Relaxed structures from a DFT study of Rh on Mo's site at the 1/2⟨111⟩ screw dislocation in Mo (Im-3m)

They can include metastable forms and reference structures, such as a clean host or a free molecule. Learned potentials proposed many of the starting structures, and made any amorphous part.

The defect in the dipole's cell (Mo692Rh), relaxed in PBEsol with the first 510 atoms held:
693
Lattice="26.8772 -24.396 1.3538 26.8772 24.396 -1.3538 0 0 8.1315" pbc="T T T"
Mo 27.551 21.079 -1.038
Mo 14.741 12.197 -0.55
Mo 18.612 9.994 -0.378
Mo 18.611 14.401 -0.379
Mo 18.619 5.584 -0.28
Mo 22.465 7.778 -0.258
Mo 26.304 9.98 -0.275
Mo 22.466 12.197 -0.3
Mo 26.304 14.414 -0.275
Mo 22.464 16.616 -0.258
Mo 30.125 16.645 -0.294
Mo 30.104 3.303 -0.164
Mo 26.291 5.543 -0.197
Mo 26.291 18.851 -0.195
Mo 30.104 21.093 -0.162
Mo 18.591 1.157 -0.052
Mo 9.552 3.385 -0.087
Mo 22.445 3.35 -0.132
Mo 26.25 1.105 -0.048
Mo 26.25 23.29 -0.046
Mo 9.573 7.785 0.066
Mo 33.864 -3.379 0.217
Mo 18.54 -3.298 0.217
Mo 37.721 -1.165 0.218
Mo 14.756 -1.093 0.219
Mo 46.767 -3.369 0.291
Mo 13.46 5.582 0.335
Mo 13.452 9.99 0.295
Mo 42.921 -1.168 0.367
Mo 4.481 -1.073 0.375
Mo 50.574 -1.123 0.409
Mo 46.715 1.072 0.525
Mo 8.275 1.167 0.533
Mo 17.328 7.789 0.514
Mo 17.321 12.197 0.467
Mo 37.745 -9.991 0.606
Mo 37.737 -5.582 0.565
Mo 4.43 3.369 0.609
Mo 21.183 9.991 0.593
Mo 25.027 12.197 0.622
Mo 21.183 14.403 0.593
Mo 28.854 14.42 0.602
Mo 13.476 1.164 0.683
Mo 17.332 3.379 0.684
Mo 28.844 5.531 0.683
Mo 21.181 5.573 0.682
Mo 25.023 7.767 0.661
Mo 25.022 16.627 0.661
Mo 21.18 18.821 0.681
Mo 28.843 18.864 0.685
Mo 41.624 -7.786 0.834
Mo 10.882 -3.336 0.824
Mo 28.804 1.088 0.845
Mo 24.998 3.333 0.777
Mo 8.274 5.585 0.841
Mo 24.997 21.062 0.779
Mo 24.946 -1.106 0.948
Mo 21.143 1.14 0.86
Mo 28.752 -3.35 1.032
Mo 41.644 -3.385 0.987
Mo 32.605 -1.158 0.952
Mo 17.288 -1.068 1.019
Mo 24.905 -18.852 1.096
Mo 45.495 -5.585 1.072
Mo 24.905 -5.544 1.097
Mo 21.092 -3.304 1.065
Mo 12.16 3.405 1.129
Mo 12.16 7.783 1.13
Mo 32.578 -18.811 1.182
Mo 28.732 -16.617 1.158
Mo 24.893 -14.415 1.175
Mo 28.731 -12.198 1.2
Mo 24.893 -9.98 1.175
Mo 21.071 -7.75 1.196
Mo 28.732 -7.779 1.159
Mo 32.578 -5.584 1.18
Mo 49.321 -3.351 1.222
Mo 7.031 -1.067 1.238
Mo 32.585 -14.402 1.279
Mo 32.585 -9.994 1.279
Mo 36.428 -3.385 1.264
Mo 45.468 -1.158 1.301
Mo 16.033 9.992 1.327
Mo 16.033 14.403 1.326
Mo 36.455 -12.198 1.45
Mo 36.449 -7.785 1.418
Mo 13.438 -3.337 1.432
Mo 3.176 1.141 1.397
Mo 49.269 1.088 1.41
Mo 16.046 5.584 1.418
Mo 19.9 7.787 1.502
Mo 23.747 9.985 1.53
Mo 19.897 12.197 1.456
Mo 27.58 12.197 1.513
Mo 23.747 14.409 1.53
Mo 19.899 16.607 1.502
Mo 31.394 18.871 1.538
Mo 40.328 -9.991 1.648
Mo 10.846 1.166 1.581
Mo 6.988 3.379 1.576
Mo 19.891 3.368 1.649
Mo 23.737 5.558 1.61
Mo 27.576 7.757 1.552
Mo 27.576 16.637 1.553
Mo 23.736 18.836 1.611
Mo 40.336 -5.583 1.687
Mo 31.358 1.073 1.729
Mo 16.045 1.166 1.726
Mo 27.551 3.316 1.671
Mo 27.551 21.079 1.672
Mo 27.5 -23.273 1.845
Mo 27.5 -1.123 1.845
Mo 23.697 1.122 1.766
Mo 23.645 -21.079 1.938
Mo 44.204 -7.79 1.866
Mo 23.645 -3.317 1.94
Mo 35.151 -1.167 1.885
Mo 19.838 -1.074 1.882
Mo 10.861 5.582 1.923
Mo 27.46 -18.837 2
Mo 27.46 -5.559 2.001
Mo 31.305 -3.369 1.962
Mo 44.208 -3.379 2.035
Mo 5.78 -3.297 2.04
Mo 40.35 -1.167 2.029
Mo 9.564 -1.092 2.039
Mo 23.621 -16.638 2.058
Mo 31.297 -16.608 2.109
Mo 27.449 -14.409 2.081
Mo 23.616 -12.198 2.098
Mo 27.449 -9.986 2.081
Mo 23.62 -7.758 2.059
Mo 31.297 -7.788 2.109
Mo 19.802 -5.525 2.075
Mo 15.989 -3.308 2.129
Mo 31.3 -12.198 2.155
Mo 35.15 -5.585 2.193
Mo 1.927 -1.089 2.201
Mo 48.02 -1.142 2.214
Mo 14.747 7.785 2.193
Mo 14.741 12.197 2.161
Mo 35.164 -14.403 2.285
Mo 35.163 -9.993 2.284
Mo 51.823 1.105 2.303
Mo 5.729 1.157 2.31
Mo 14.768 3.384 2.347
Mo 18.612 9.994 2.332
Mo 18.611 14.401 2.332
Mo 47.969 3.303 2.419
Mo 18.619 5.584 2.431
Mo 26.304 9.98 2.436
Mo 22.466 12.197 2.411
Mo 26.304 14.414 2.436
Mo 30.125 16.645 2.417
Mo 39.037 -12.198 2.483
Mo 39.036 -7.784 2.481
Mo 39.037 -3.406 2.482
Mo 12.159 -1.109 2.486
Mo 30.104 3.303 2.546
Mo 26.291 5.543 2.514
Mo 22.465 7.778 2.452
Mo 22.464 16.616 2.452
Mo 26.291 18.851 2.515
Mo 30.104 21.093 2.549
Mo 9.552 3.385 2.624
Mo 22.445 3.35 2.579
Mo 26.25 1.105 2.663
Mo 18.591 1.157 2.659
Mo 26.25 23.29 2.665
Mo 26.199 -21.062 2.832
Mo 42.922 -5.586 2.769
Mo 8.331 -3.307 2.838
Mo 26.198 -3.333 2.834
Mo 22.392 -1.089 2.766
Mo 30.053 -1.141 2.751
Mo 9.573 7.785 2.777
Mo 22.353 -18.865 2.926
Mo 30.016 -18.822 2.929
Mo 26.174 -16.628 2.949
Mo 26.174 -7.768 2.95
Mo 30.016 -5.574 2.929
Mo 22.352 -5.531 2.928
Mo 33.864 -3.379 2.928
Mo 18.54 -3.298 2.928
Mo 37.721 -1.165 2.929
Mo 14.756 -1.093 2.93
Mo 30.013 -14.404 3.018
Mo 26.17 -12.198 2.989
Mo 22.342 -9.975 3.01
Mo 30.013 -9.992 3.018
Mo 46.767 -3.369 3.001
Mo 13.46 5.582 3.046
Mo 13.452 9.99 3.005
Mo 33.869 -16.606 3.099
Mo 33.875 -12.198 3.144
Mo 33.869 -7.79 3.097
Mo 42.921 -1.168 3.078
Mo 4.481 -1.073 3.086
Mo 50.574 -1.123 3.12
Mo 46.715 1.072 3.236
Mo 8.275 1.167 3.243
Mo 17.328 7.789 3.224
Mo 17.321 12.197 3.178
Mo 37.745 -14.406 3.317
Mo 37.745 -9.991 3.316
Mo 37.737 -5.582 3.276
Mo 4.43 3.369 3.32
Mo 21.183 9.991 3.303
Mo 25.027 12.197 3.332
Mo 21.183 14.403 3.303
Mo 28.854 14.42 3.313
Mo 13.476 1.164 3.394
Mo 17.332 3.379 3.394
Mo 28.844 5.531 3.393
Mo 21.181 5.573 3.393
Mo 25.023 7.767 3.371
Mo 25.022 16.627 3.372
Mo 21.18 18.821 3.392
Mo 28.844 18.864 3.396
Mo 41.624 -7.786 3.545
Mo 10.882 -3.336 3.535
Mo 24.998 3.333 3.488
Mo 24.997 21.062 3.489
Mo 21.143 1.14 3.571
Mo 28.804 1.088 3.556
Mo 8.274 5.585 3.552
Mo 28.753 -21.045 3.743
Mo 28.752 -3.35 3.743
Mo 41.644 -3.385 3.697
Mo 32.605 -1.158 3.663
Mo 17.288 -1.068 3.73
Mo 24.946 -1.106 3.658
Mo 24.905 -18.852 3.806
Mo 45.495 -5.585 3.782
Mo 24.905 -5.544 3.808
Mo 21.092 -3.304 3.775
Mo 12.16 3.405 3.839
Mo 12.16 7.783 3.84
Mo 32.578 -18.811 3.893
Mo 28.732 -16.617 3.869
Mo 24.893 -14.415 3.885
Mo 28.731 -12.198 3.911
Mo 24.893 -9.98 3.886
Mo 21.071 -7.75 3.906
Mo 28.732 -7.779 3.869
Mo 32.578 -5.584 3.891
Mo 49.321 -3.351 3.932
Mo 7.031 -1.067 3.949
Mo 32.585 -14.402 3.989
Mo 32.585 -9.994 3.989
Mo 36.429 -3.385 3.975
Mo 45.468 -1.158 4.011
Mo 16.033 9.992 4.037
Mo 16.033 14.403 4.036
Mo 36.449 -7.785 4.129
Mo 13.438 -3.337 4.143
Mo 3.176 1.141 4.108
Mo 49.269 1.088 4.12
Mo 16.046 5.584 4.129
Mo 36.455 -12.198 4.161
Mo 19.9 7.787 4.213
Mo 23.747 9.985 4.24
Mo 19.897 12.197 4.166
Mo 27.58 12.197 4.223
Mo 23.747 14.409 4.24
Mo 19.899 16.607 4.212
Mo 31.394 18.871 4.248
Mo 10.846 1.166 4.292
Mo 6.988 3.379 4.286
Mo 23.737 5.558 4.321
Mo 27.576 7.757 4.262
Mo 27.576 16.637 4.264
Mo 23.736 18.836 4.321
Mo 40.328 -9.991 4.359
Mo 40.336 -5.583 4.398
Mo 31.358 1.073 4.439
Mo 16.045 1.166 4.437
Mo 27.551 3.316 4.381
Mo 19.891 3.368 4.359
Mo 27.551 21.079 4.383
Mo 23.697 1.122 4.476
Mo 27.5 -23.273 4.556
Mo 23.645 -21.079 4.649
Mo 44.204 -7.79 4.576
Mo 35.151 -1.167 4.596
Mo 19.838 -1.074 4.593
Mo 27.5 -1.123 4.556
Mo 10.861 5.582 4.634
Mo 27.46 -18.837 4.71
Mo 27.46 -5.559 4.711
Mo 31.305 -3.369 4.673
Mo 44.209 -3.379 4.746
Mo 23.645 -3.317 4.651
Mo 40.351 -1.167 4.739
Mo 9.564 -1.092 4.749
Mo 23.621 -16.638 4.768
Mo 31.297 -16.608 4.82
Mo 27.449 -14.409 4.792
Mo 23.616 -12.198 4.809
Mo 27.449 -9.986 4.792
Mo 23.62 -7.758 4.77
Mo 31.297 -7.788 4.819
Mo 19.802 -5.525 4.785
Mo 5.78 -3.298 4.751
Mo 15.989 -3.308 4.839
Mo 31.3 -12.198 4.865
Mo 35.15 -5.585 4.903
Mo 1.927 -1.089 4.911
Mo 48.02 -1.142 4.924
Mo 14.747 7.785 4.903
Mo 14.741 12.197 4.871
Mo 35.164 -14.403 4.996
Mo 35.163 -9.993 4.995
Mo 51.823 1.105 5.013
Mo 5.729 1.157 5.021
Mo 18.612 9.994 5.043
Mo 18.611 14.401 5.042
Mo 47.969 3.303 5.129
Mo 14.768 3.384 5.058
Mo 18.619 5.584 5.141
Mo 26.304 9.98 5.146
Mo 22.466 12.197 5.121
Mo 26.304 14.414 5.146
Mo 30.125 16.645 5.127
Mo 39.037 -12.198 5.193
Mo 39.036 -7.784 5.192
Mo 39.037 -3.406 5.193
Mo 12.159 -1.109 5.196
Mo 26.291 5.543 5.224
Mo 22.465 7.778 5.163
Mo 22.464 16.616 5.163
Mo 26.291 18.851 5.226
Mo 30.104 3.303 5.257
Mo 9.552 3.385 5.334
Mo 22.445 3.35 5.289
Mo 30.104 21.093 5.259
Mo 26.25 1.105 5.373
Mo 18.591 1.157 5.369
Mo 26.25 23.29 5.375
Mo 26.199 -21.062 5.543
Mo 42.922 -5.586 5.48
Mo 8.331 -3.307 5.549
Mo 26.198 -3.333 5.544
Mo 22.392 -1.089 5.476
Mo 30.053 -1.141 5.462
Mo 9.573 7.785 5.487
Mo 22.353 -18.865 5.636
Mo 30.016 -18.822 5.64
Mo 30.016 -5.574 5.639
Mo 22.352 -5.531 5.639
Mo 33.864 -3.379 5.638
Mo 18.54 -3.298 5.638
Mo 37.721 -1.164 5.639
Mo 14.756 -1.093 5.64
Mo 26.174 -16.628 5.66
Mo 30.013 -14.404 5.729
Mo 26.17 -12.198 5.7
Mo 22.342 -9.975 5.72
Mo 30.013 -9.992 5.729
Mo 26.174 -7.768 5.661
Mo 46.767 -3.369 5.712
Mo 13.452 9.99 5.716
Mo 33.869 -16.606 5.809
Mo 33.869 -7.79 5.808
Mo 42.921 -1.168 5.788
Mo 4.481 -1.073 5.796
Mo 50.574 -1.123 5.83
Mo 13.46 5.582 5.756
Mo 33.875 -12.198 5.854
Mo 46.715 1.072 5.946
Mo 17.328 7.789 5.935
Mo 17.321 12.197 5.888
Mo 37.745 -14.406 6.027
Mo 37.745 -9.991 6.027
Mo 37.737 -5.582 5.986
Mo 8.275 1.167 5.954
Mo 4.43 3.369 6.03
Mo 21.183 9.991 6.014
Mo 25.027 12.197 6.043
Mo 21.183 14.403 6.014
Mo 28.854 14.42 6.024
Mo 13.476 1.164 6.105
Mo 17.332 3.379 6.105
Mo 28.844 5.531 6.104
Mo 21.181 5.573 6.103
Mo 25.023 7.767 6.082
Mo 25.022 16.627 6.083
Mo 21.18 18.821 6.103
Mo 28.844 18.864 6.107
Mo 10.882 -3.336 6.245
Mo 24.998 3.333 6.198
Mo 24.997 21.062 6.2
Mo 41.624 -7.786 6.255
Mo 21.143 1.14 6.281
Mo 28.804 1.088 6.266
Mo 8.274 5.585 6.262
Mo 41.644 -3.385 6.408
Mo 32.605 -1.158 6.374
Mo 17.288 -1.068 6.44
Mo 24.946 -1.106 6.369
Mo 28.753 -21.045 6.454
Mo 24.905 -18.852 6.517
Mo 45.495 -5.585 6.493
Mo 24.905 -5.544 6.518
Mo 28.752 -3.35 6.453
Mo 21.092 -3.304 6.486
Mo 32.578 -18.811 6.603
Mo 28.732 -16.617 6.579
Mo 24.893 -14.415 6.596
Mo 28.731 -12.198 6.621
Mo 24.893 -9.98 6.596
Mo 21.071 -7.75 6.617
Mo 28.732 -7.779 6.58
Mo 32.578 -5.584 6.601
Mo 49.321 -3.351 6.643
Mo 12.16 3.405 6.55
Mo 12.16 7.783 6.551
Mo 32.585 -14.402 6.7
Mo 32.585 -9.994 6.7
Mo 36.428 -3.385 6.685
Mo 45.468 -1.158 6.722
Mo 7.031 -1.067 6.659
Mo 16.033 9.992 6.748
Mo 16.033 14.403 6.747
Mo 36.449 -7.785 6.839
Mo 3.176 1.141 6.819
Mo 49.269 1.088 6.83
Mo 16.046 5.584 6.839
Mo 36.455 -12.198 6.871
Mo 13.438 -3.337 6.854
Mo 19.9 7.787 6.924
Mo 19.897 12.197 6.877
Mo 27.58 12.197 6.934
Mo 19.899 16.607 6.923
Mo 10.846 1.166 7.003
Mo 6.988 3.379 6.997
Mo 23.737 5.558 7.032
Mo 27.576 7.757 6.973
Mo 23.747 9.985 6.951
Mo 23.747 14.409 6.951
Mo 27.576 16.637 6.974
Mo 23.736 18.836 7.032
Mo 31.394 18.871 6.959
Mo 40.328 -9.991 7.069
Mo 40.336 -5.583 7.108
Mo 31.358 1.073 7.149
Mo 16.045 1.166 7.148
Mo 27.551 3.316 7.092
Mo 19.891 3.368 7.07
Mo 23.697 1.122 7.187
Mo 27.5 -23.273 7.266
Mo 44.204 -7.79 7.287
Mo 35.152 -1.167 7.306
Mo 19.838 -1.074 7.304
Mo 27.5 -1.123 7.266
Mo 10.861 5.582 7.345
Mo 23.645 -21.079 7.359
Mo 27.46 -18.837 7.421
Mo 27.46 -5.559 7.421
Mo 31.305 -3.369 7.383
Mo 23.645 -3.317 7.361
Mo 40.351 -1.167 7.449
Mo 23.621 -16.638 7.479
Mo 31.297 -16.608 7.53
Mo 27.449 -14.409 7.502
Mo 23.616 -12.198 7.519
Mo 27.449 -9.986 7.502
Mo 23.62 -7.758 7.48
Mo 31.297 -7.788 7.529
Mo 19.802 -5.525 7.496
Mo 44.209 -3.379 7.457
Mo 5.78 -3.297 7.462
Mo 15.989 -3.308 7.55
Mo 9.564 -1.092 7.46
Mo 31.3 -12.198 7.575
Mo 35.15 -5.585 7.614
Mo 1.927 -1.089 7.622
Mo 48.02 -1.142 7.634
Mo 14.747 7.785 7.614
Mo 35.164 -14.403 7.705
Mo 35.163 -9.993 7.705
Mo 51.823 1.105 7.724
Mo 5.729 1.157 7.732
Mo 47.969 3.303 7.84
Mo 14.768 3.384 7.769
Mo 39.037 -12.198 7.903
Mo 39.036 -7.784 7.902
Mo 39.037 -3.406 7.904
Mo 12.159 -1.109 7.907
Mo 42.922 -5.586 8.191
Mo 22.392 -1.089 8.187
Mo 30.053 -1.141 8.172
Mo 26.199 -21.062 8.253
Mo 22.353 -18.865 8.346
Mo 30.016 -5.574 8.349
Mo 22.352 -5.531 8.349
Mo 8.33 -3.307 8.26
Mo 26.198 -3.333 8.254
Mo 30.016 -18.822 8.35
Mo 26.174 -16.628 8.37
Mo 30.013 -14.404 8.439
Mo 26.17 -12.198 8.41
Mo 22.342 -9.975 8.43
Mo 30.013 -9.992 8.439
Mo 26.174 -7.768 8.371
Mo 33.869 -16.606 8.519
Mo 33.869 -7.79 8.518
Mo 33.875 -12.198 8.564
Mo 37.745 -14.406 8.737
Mo 28.753 -21.045 9.164
Mo 37.736 12.216 -0.601
Mo 33.939 9.977 -0.438
Mo 33.945 14.417 -0.442
Mo 30.126 7.75 -0.294
Mo 30.128 12.198 -0.336
Mo 44.128 5.528 -0.099
Mo 40.313 3.341 0.074
Mo 40.285 7.818 0.116
Mo 40.287 12.151 0.131
Mo 36.504 9.981 0.342
Mo 36.483 5.535 0.419
Mo 36.482 14.423 0.357
Mo 14.706 -5.546 0.491
Mo 32.671 7.75 0.541
Mo 32.671 12.197 0.498
Mo 32.672 16.646 0.54
Mo 28.854 9.975 0.603
Mo 10.888 -7.776 0.749
Mo 36.441 1.092 0.683
Mo 32.657 3.297 0.685
Mo 46.679 5.525 0.717
Mo 42.864 3.309 0.77
Mo 42.854 7.758 0.915
Mo 7.067 -5.528 0.997
Mo 39.036 1.11 1.125
Mo 39.034 5.563 1.127
Mo 21.073 -16.646 1.193
Mo 21.07 -12.198 1.236
Mo 39.023 9.985 1.151
Mo 17.265 -14.42 1.343
Mo 17.25 -9.978 1.342
Mo 17.252 -5.529 1.259
Mo 35.214 7.76 1.342
Mo 35.213 12.196 1.309
Mo 35.22 16.634 1.339
Mo 13.432 -7.776 1.504
Mo 35.21 3.312 1.487
Mo 31.395 5.524 1.537
Mo 31.398 9.973 1.45
Mo 31.401 14.422 1.45
Mo 41.631 1.093 1.571
Mo 45.416 3.298 1.569
Mo 9.613 -5.545 1.764
Mo 41.574 5.561 1.835
Mo 41.58 9.981 1.892
Mo 37.762 7.773 2.113
Mo 37.762 12.194 2.098
Mo 19.795 -14.423 2.16
Mo 19.795 -9.974 2.162
Mo 37.76 3.339 2.181
Mo 15.978 -12.199 2.301
Mo 15.978 -7.761 2.274
Mo 33.954 9.977 2.266
Mo 33.945 14.42 2.269
Mo 44.164 1.068 2.372
Mo 33.944 5.527 2.355
Mo 30.126 7.75 2.416
Mo 30.128 12.198 2.374
Mo 12.158 -9.994 2.481
Mo 12.159 -5.557 2.482
Mo 33.91 1.068 2.592
Mo 44.13 5.527 2.611
Mo 40.315 3.338 2.783
Mo 40.312 7.773 2.853
Mo 40.312 12.194 2.868
Mo 22.342 -14.42 3.007
Mo 18.526 -16.647 3.069
Mo 18.525 -12.197 3.113
Mo 18.524 -7.751 3.072
Mo 36.499 5.562 3.131
Mo 36.494 9.982 3.074
Mo 36.498 14.397 3.071
Mo 14.699 -10 3.25
Mo 14.705 -5.546 3.201
Mo 32.671 12.198 3.208
Mo 32.671 7.749 3.25
Mo 28.855 9.975 3.313
Mo 32.672 16.645 3.25
Mo 36.443 1.093 3.393
Mo 32.657 3.298 3.395
Mo 46.679 5.524 3.428
Mo 10.887 -7.772 3.462
Mo 42.863 3.311 3.478
Mo 42.859 7.76 3.624
Mo 7.068 -5.529 3.707
Mo 39.04 1.11 3.834
Mo 39.038 5.563 3.84
Mo 39.052 9.985 3.816
Mo 21.071 -16.646 3.903
Mo 21.069 -12.198 3.947
Mo 17.252 -5.53 3.97
Mo 35.218 12.197 4.019
Mo 35.219 16.636 4.047
Mo 17.243 -14.42 4.054
Mo 17.251 -9.977 4.052
Mo 35.219 7.759 4.052
Mo 13.432 -7.773 4.214
Mo 35.209 3.31 4.194
Mo 31.395 5.525 4.248
Mo 31.402 9.973 4.16
Mo 31.401 14.421 4.161
Mo 41.633 1.092 4.281
Mo 45.416 3.297 4.279
Mo 9.615 -5.545 4.474
Mo 41.591 5.534 4.547
Mo 41.57 9.981 4.624
Mo 37.788 7.819 4.85
Mo 37.787 12.15 4.836
Mo 19.798 -14.423 4.87
Mo 19.795 -9.973 4.872
Mo 37.761 3.342 4.89
Mo 15.983 -12.201 5.011
Mo 15.977 -7.763 4.983
Mo 33.932 9.976 4.977
Mo 33.946 14.419 4.979
Mo 44.165 1.067 5.082
Mo 33.945 5.527 5.065
Mo 30.124 7.749 5.127
Mo 30.126 12.198 5.085
Mo 12.161 -9.994 5.193
Mo 12.161 -5.557 5.193
Mo 33.909 1.068 5.302
Mo 44.129 5.529 5.322
Mo 40.315 3.342 5.496
Mo 40.34 7.753 5.552
Mo 22.343 -14.42 5.718
Mo 18.526 -16.646 5.779
Mo 18.525 -12.198 5.822
Mo 18.524 -7.75 5.783
Mo 36.491 5.55 5.832
Mo 36.444 9.983 5.777
Mo 36.491 14.408 5.772
Mo 14.707 -5.545 5.912
Mo 32.673 12.197 5.918
Mo 14.714 -9.974 5.963
Mo 32.673 7.75 5.961
Mo 28.854 9.975 6.024
Mo 32.672 16.645 5.961
Mo 36.442 1.093 6.104
Mo 32.657 3.298 6.106
Mo 46.68 5.524 6.138
Mo 10.888 -7.775 6.171
Mo 42.866 3.306 6.191
Mo 42.858 7.759 6.336
Mo 7.067 -5.529 6.417
Mo 39.038 1.112 6.545
Mo 39.036 5.569 6.549
Rh 39.036 9.984 6.549
Mo 21.071 -16.646 6.614
Mo 21.068 -12.198 6.657
Mo 17.253 -5.528 6.68
Mo 35.215 12.196 6.729
Mo 17.258 -14.42 6.758
Mo 17.251 -9.98 6.764
Mo 35.215 7.759 6.762
Mo 35.218 16.638 6.758
Mo 13.462 -12.18 6.921
Mo 13.432 -7.777 6.926
Mo 35.207 3.306 6.905
Mo 31.398 9.973 6.87
Mo 31.4 14.422 6.871
Mo 41.632 1.092 6.991
Mo 45.417 3.297 6.99
Mo 31.394 5.524 6.958
Mo 9.614 -5.545 7.185
Mo 41.582 5.55 7.265
Mo 41.63 9.982 7.321
Mo 37.734 7.753 7.545
Mo 19.799 -14.423 7.581
Mo 19.797 -9.973 7.582
Mo 37.759 3.342 7.6
Mo 15.981 -12.2 7.723
Mo 15.979 -7.759 7.695
Mo 44.164 1.067 7.794
Mo 33.944 5.529 7.775
Mo 12.159 -10 7.903
Mo 12.161 -5.558 7.903
Mo 33.909 1.068 8.013
Mo 22.343 -14.42 8.428
Mo 18.524 -16.646 8.49
Mo 18.523 -12.198 8.534
Mo 18.524 -7.751 8.493
Mo 14.706 -9.988 8.68
